Relaxed structures: Pm-3m YZn(111) on Fm-3m Al(111)

4 cells of YZn(111) on 13 of Al(111), with [01-1] along [3-41]; the film is strained by +0.9% and +0.9% in the plane and −0.4% along its normal. The learned potential PET-MAD placed the film on the substrate, for up to three pairs of terminations. DFT then relaxed up to 6 Å on each side of the interface, with the rest of the substrate held and the rest of the film rigid, and the same atoms of each slab alone.

The interface (78 Al, 24 Y and 24 Zn atoms), relaxed in r2SCAN+rVV10:
126
Lattice="-2.8127 9.7434 0 -7.0317 -7.3076 0 0 0 38.4" pbc="T T F"
Al -7.033 -4.069 7.053
Al -4.221 -4.069 7.053
Al -8.44 -1.633 7.053
Al -5.627 -1.633 7.053
Al -2.814 -1.633 7.053
Al -7.033 0.803 7.053
Al -4.221 0.803 7.053
Al -1.408 0.803 7.053
Al -8.44 3.239 7.053
Al -5.627 3.239 7.053
Al -2.814 3.239 7.053
Al -4.221 5.675 7.053
Al -2.814 8.111 7.053
Al -7.03 -5.688 9.371
Al -5.624 -3.252 9.371
Al -7.03 -0.816 9.371
Al -4.217 -0.816 9.371
Al -1.405 -0.816 9.371
Al -8.436 1.62 9.371
Al -5.624 1.62 9.371
Al -2.811 1.62 9.371
Al -7.03 4.056 9.371
Al -4.217 4.056 9.371
Al -1.405 4.056 9.371
Al -5.624 6.492 9.371
Al -2.811 6.492 9.371
Al -5.625 -4.872 11.668
Al -7.032 -2.436 11.668
Al -4.219 -2.436 11.668
Al -8.438 0 11.668
Al -5.625 0 11.668
Al -2.813 0 11.668
Al 0 0 11.668
Al -7.032 2.436 11.668
Al -4.219 2.436 11.668
Al -1.406 2.436 11.668
Al -5.625 4.872 11.668
Al -2.813 4.872 11.668
Al -4.219 7.308 11.668
Al -7.032 -4.06 13.964
Al -4.219 -4.06 13.964
Al -8.438 -1.624 13.964
Al -5.625 -1.624 13.964
Al -2.813 -1.624 13.964
Al -7.032 0.812 13.964
Al -4.219 0.812 13.964
Al -1.406 0.812 13.964
Al -8.438 3.248 13.964
Al -5.625 3.248 13.964
Al -2.813 3.248 13.964
Al -4.219 5.684 13.964
Al -2.813 8.12 13.964
Al -5.65 -3.257 16.23
Al -2.798 1.615 16.228
Al -8.459 1.651 16.222
Al -7.043 -5.684 16.306
Al -7.037 -0.764 16.26
Al -4.259 -0.811 16.257
Al -1.412 -0.804 16.253
Al -5.618 1.599 16.259
Al -7.04 4.067 16.267
Al -4.231 4.067 16.264
Al -1.419 4.06 16.266
Al -5.628 6.505 16.264
Al -2.826 6.5 16.265
Al -4.309 -2.462 18.517
Al -7.049 -2.32 18.464
Al -2.908 -0.039 18.471
Al -8.466 0.082 18.517
Al -6.961 2.385 18.468
Al -4.163 2.405 18.516
Al -5.599 -4.887 18.618
Al -0.052 -0.012 18.609
Al -1.414 2.499 18.617
Al -5.644 4.881 18.586
Al -2.829 4.884 18.573
Al -4.244 7.321 18.577
Al -5.62 0.032 19.597
Zn -7.036 -5.676 20.637
Zn -3.054 -1.633 20.583
Zn -8.38 -1.417 20.578
Zn -5.508 3.061 20.583
Y -5.914 -2.928 21.186
Y -2.945 1.266 21.181
Y -8.07 1.693 21.19
Y -4.241 5.683 21.295
Zn -1.037 -1.007 22.303
Zn -1.802 3.833 22.302
Zn -7.073 4.494 22.269
Zn -5.619 0.014 22.357
Y -7.047 -5.672 23.467
Y -3.528 -2.095 23.459
Y -8.49 -0.783 23.462
Y -4.89 2.878 23.459
Zn -6.408 -2.813 24.326
Zn -2.815 0.733 24.304
Zn -7.699 2.063 24.318
Zn -4.232 5.683 24.451
Y -5.632 0.006 25.398
Y -2.113 3.64 25.4
Y -7.059 4.883 25.389
Y -3.511 8.544 25.392
Zn -7.039 -5.674 26.425
Zn -3.524 -2.02 26.425
Zn -8.446 -0.802 26.425
Zn -4.93 2.852 26.425
Y -6.335 -2.835 27.434
Y -2.819 0.819 27.434
Y -7.742 2.037 27.434
Y -4.226 5.691 27.434
Zn -5.633 0.01 28.452
Zn -2.117 3.664 28.452
Zn -7.039 4.882 28.452
Zn -3.523 8.536 28.452
Y -7.037 -5.676 29.483
Y -3.521 -2.022 29.483
Y -8.444 -0.804 29.483
Y -4.928 2.849 29.483
Zn -6.337 -2.837 30.546
Zn -2.821 0.817 30.546
Zn -7.743 2.035 30.546
Zn -4.227 5.689 30.546
Y -5.635 0.003 31.387
Y -2.119 3.657 31.387
Y -7.041 4.875 31.387
Y -3.525 8.529 31.387

The strained slab of Pm-3m YZn(111) alone (24 Y and 24 Zn atoms), relaxed in r2SCAN+rVV10:
48
Lattice="-2.8127 9.7434 0 -7.0317 -7.3076 0 0 0 24" pbc="T T F"
Zn -7.031 -5.676 6.621
Zn -3.516 -2.022 6.621
Zn -8.438 -0.804 6.621
Zn -4.922 2.849 6.621
Y -6.327 -2.83 7.343
Y -2.811 0.824 7.343
Y -7.733 2.042 7.343
Y -4.217 5.696 7.343
Zn -5.624 0.008 8.143
Zn -2.109 3.662 8.143
Zn -7.031 4.88 8.143
Zn -3.515 8.534 8.143
Y -7.03 -5.673 9.386
Y -3.514 -2.02 9.386
Y -8.436 -0.802 9.386
Y -4.92 2.852 9.386
Zn -6.326 -2.829 10.373
Zn -2.81 0.825 10.373
Zn -7.732 2.043 10.373
Zn -4.216 5.697 10.373
Y -5.624 0.006 11.377
Y -2.108 3.659 11.377
Y -7.031 4.877 11.377
Y -3.515 8.531 11.377
Zn -7.029 -5.671 12.403
Zn -3.513 -2.018 12.403
Zn -8.436 -0.8 12.403
Zn -4.92 2.854 12.403
Y -6.325 -2.833 13.412
Y -2.809 0.821 13.412
Y -7.731 2.039 13.412
Y -4.215 5.693 13.412
Zn -5.623 0.012 14.43
Zn -2.107 3.666 14.43
Zn -7.029 4.884 14.43
Zn -3.513 8.538 14.43
Y -7.027 -5.674 15.461
Y -3.511 -2.02 15.461
Y -8.433 -0.802 15.461
Y -4.918 2.852 15.461
Zn -6.326 -2.835 16.523
Zn -2.811 0.819 16.523
Zn -7.733 2.037 16.523
Zn -4.217 5.691 16.523
Y -5.625 0.006 17.366
Y -2.109 3.659 17.366
Y -7.031 4.877 17.366
Y -3.515 8.531 17.366

The interface (78 Al, 24 Y and 24 Zn atoms), relaxed in r2SCAN+rVV10:
126
Lattice="-2.8127 9.7434 0 -7.0317 -7.3076 0 0 0 38.4" pbc="T T F"
Al -7.033 -4.069 6.885
Al -4.221 -4.069 6.885
Al -8.44 -1.633 6.885
Al -5.627 -1.633 6.885
Al -2.814 -1.633 6.885
Al -7.033 0.803 6.885
Al -4.221 0.803 6.885
Al -1.408 0.803 6.885
Al -8.44 3.239 6.885
Al -5.627 3.239 6.885
Al -2.814 3.239 6.885
Al -4.221 5.675 6.885
Al -2.814 8.111 6.885
Al -7.03 -5.688 9.204
Al -5.624 -3.252 9.204
Al -7.03 -0.816 9.204
Al -4.217 -0.816 9.204
Al -1.405 -0.816 9.204
Al -8.436 1.62 9.204
Al -5.624 1.62 9.204
Al -2.811 1.62 9.204
Al -7.03 4.056 9.204
Al -4.217 4.056 9.204
Al -1.405 4.056 9.204
Al -5.624 6.492 9.204
Al -2.811 6.492 9.204
Al -5.625 -4.872 11.5
Al -7.032 -2.436 11.5
Al -4.219 -2.436 11.5
Al -8.438 0 11.5
Al -5.625 0 11.5
Al -2.813 0 11.5
Al 0 0 11.5
Al -7.032 2.436 11.5
Al -4.219 2.436 11.5
Al -1.406 2.436 11.5
Al -5.625 4.872 11.5
Al -2.813 4.872 11.5
Al -4.219 7.308 11.5
Al -7.032 -4.06 13.796
Al -4.219 -4.06 13.796
Al -8.438 -1.624 13.796
Al -5.625 -1.624 13.796
Al -2.813 -1.624 13.796
Al -7.032 0.812 13.796
Al -4.219 0.812 13.796
Al -1.406 0.812 13.796
Al -8.438 3.248 13.796
Al -5.625 3.248 13.796
Al -2.813 3.248 13.796
Al -4.219 5.684 13.796
Al -2.813 8.12 13.796
Al -4.275 -0.893 16.004
Al -1.375 -0.795 16.002
Al -2.797 1.737 16.028
Al -7.044 -5.661 16.118
Al -5.64 -3.264 16.109
Al -7.025 -0.772 16.118
Al -8.406 1.64 16.104
Al -5.547 1.585 16.063
Al -1.42 4.078 16.121
Al -2.812 6.49 16.127
Al -6.984 4.045 16.22
Al -5.645 6.437 16.19
Al -4.214 4.053 16.424
Al -2.96 0.109 17.988
Al -7.038 -2.414 18.332
Al -4.312 7.458 18.275
Al -0.199 0.033 18.37
Al -6.7 2.187 18.354
Al -5.664 -5.01 18.469
Al -4.282 -2.202 18.48
Al -8.432 0.006 18.457
Al -2.621 4.803 18.698
Al -3.842 2.369 18.959
Y -5.614 4.905 19.26
Al -1.081 2.379 19.539
Al -5.913 -0.187 19.807
Al -3.333 6.687 20.561
Y -2.578 -0.226 20.759
Y -8.316 1.982 20.815
Y -5.804 -3.187 20.948
Zn -5.29 2.192 21.096
Zn -8.012 -1.017 21.51
Y -2.76 3.645 21.825
Zn -5.664 6.702 21.823
Zn -7.39 -5.681 22.006
Y -5.489 -0.225 22.818
Y -6.821 4.253 22.854
Y -3.318 8.142 23.138
Zn -2.539 0.727 23.687
Zn -6.323 -3.416 23.809
Zn -7.566 1.508 23.867
Zn -4.226 5.387 23.862
Y -3.518 -2.365 24.701
Y -8.276 -1.387 24.674
Y -6.855 -6.082 24.816
Y -4.705 2.46 24.82
Zn -1.893 3.138 25.598
Zn -5.562 -0.362 25.816
Zn -6.841 4.516 25.828
Zn -3.38 8.017 25.939
Y -6.195 -3.266 26.819
Y -2.679 0.388 26.819
Y -7.601 1.606 26.819
Y -4.086 5.26 26.819
Zn -6.897 -6.106 27.833
Zn -3.381 -2.452 27.833
Zn -8.303 -1.234 27.833
Zn -4.787 2.42 27.833
Y -5.494 -0.426 28.817
Y -1.978 3.227 28.817
Y -6.9 4.445 28.817
Y -3.384 8.099 28.817
Zn -6.197 -3.265 29.998
Zn -2.681 0.389 29.998
Zn -7.604 1.607 29.998
Zn -4.088 5.261 29.998
Y -6.9 -6.11 30.891
Y -3.384 -2.456 30.891
Y -8.306 -1.238 30.891
Y -4.79 2.416 30.891
Zn -5.493 -0.425 31.56
Zn -1.978 3.229 31.56
Zn -6.9 4.447 31.56
Zn -3.384 8.1 31.56

The strained slab of Pm-3m YZn(111) alone (24 Y and 24 Zn atoms), relaxed in r2SCAN+rVV10:
48
Lattice="-2.8127 9.7434 0 -7.0317 -7.3076 0 0 0 24" pbc="T T F"
Y -6.157 -3.282 6.616
Y -2.651 0.37 6.615
Y -7.564 1.588 6.616
Y -4.056 5.239 6.617
Zn -6.865 -6.123 7.49
Zn -3.348 -2.47 7.492
Zn -8.272 -1.251 7.492
Zn -4.755 2.402 7.492
Y -5.457 -0.432 8.583
Y -1.94 3.22 8.579
Y -6.865 4.437 8.584
Y -3.346 8.095 8.578
Zn -6.16 -3.27 9.583
Zn -2.643 0.384 9.58
Zn -7.566 1.602 9.583
Zn -4.048 5.256 9.582
Y -6.863 -6.108 10.603
Y -3.345 -2.454 10.6
Y -8.269 -1.236 10.601
Y -4.751 2.418 10.601
Zn -5.458 -0.43 11.595
Zn -1.941 3.227 11.593
Zn -6.863 4.443 11.595
Zn -3.347 8.096 11.593
Y -6.161 -3.272 12.627
Y -2.645 0.382 12.627
Y -7.567 1.599 12.627
Y -4.052 5.253 12.627
Zn -6.863 -6.112 13.641
Zn -3.347 -2.458 13.641
Zn -8.269 -1.241 13.641
Zn -4.753 2.413 13.641
Y -5.46 -0.433 14.625
Y -1.944 3.221 14.625
Y -6.866 4.439 14.625
Y -3.35 8.093 14.625
Zn -6.163 -3.272 15.806
Zn -2.647 0.382 15.806
Zn -7.57 1.6 15.806
Zn -4.054 5.254 15.806
Y -6.866 -6.117 16.699
Y -3.35 -2.463 16.699
Y -8.272 -1.245 16.699
Y -4.756 2.409 16.699
Zn -5.459 -0.432 17.368
Zn -1.944 3.222 17.368
Zn -6.866 4.44 17.368
Zn -3.35 8.094 17.368
